Relaxed crystal structures

Hf2CoOs (Fm-3m), relaxed in r2SCAN:
{"group": "Fm-3m", "cell": {"a": 6.434}, "sites": [["Co", "4a", 0, 0, 0], ["Os", "4b", 0.5, 0.5, 0.5], ["Hf", "8c", 0.25, 0.25, 0.25]]}

Hf2FeOs (Fm-3m), relaxed in r2SCAN:
{"group": "Fm-3m", "cell": {"a": 6.403}, "sites": [["Fe", "4a", 0, 0, 0], ["Os", "4b", 0.5, 0.5, 0.5], ["Hf", "8c", 0.25, 0.25, 0.25]]}

Hf2NiOs (Fm-3m), relaxed in r2SCAN:
{"group": "Fm-3m", "cell": {"a": 6.426}, "sites": [["Ni", "4a", 0, 0, 0], ["Os", "4b", 0.5, 0.5, 0.5], ["Hf", "8c", 0.25, 0.25, 0.25]]}

Hf2OsAl (Fm-3m), relaxed in r2SCAN:
{"group": "Fm-3m", "cell": {"a": 6.578}, "sites": [["Al", "4a", 0, 0, 0], ["Os", "4b", 0.5, 0.5, 0.5], ["Hf", "8c", 0.25, 0.25, 0.25]]}

HfAl (Pm-3m), relaxed in r2SCAN:
{"group": "Pm-3m", "cell": {"a": 3.336}, "sites": [["Hf", "1a", 0, 0, 0], ["Al", "1b", 0.5, 0.5, 0.5]]}

HfOsAl2 (Fm-3m), relaxed in r2SCAN:
{"group": "Fm-3m", "cell": {"a": 6.296}, "sites": [["Hf", "4a", 0, 0, 0], ["Os", "4b", 0.5, 0.5, 0.5], ["Al", "8c", 0.25, 0.25, 0.25]]}

Hf2OsSi (Fm-3m), relaxed in r2SCAN:
{"group": "Fm-3m", "cell": {"a": 6.524}, "sites": [["Si", "4a", 0, 0, 0], ["Os", "4b", 0.5, 0.5, 0.5], ["Hf", "8c", 0.25, 0.25, 0.25]]}

HfSi (Pm-3m), relaxed in r2SCAN:
{"group": "Pm-3m", "cell": {"a": 3.273}, "sites": [["Hf", "1a", 0, 0, 0], ["Si", "1b", 0.5, 0.5, 0.5]]}
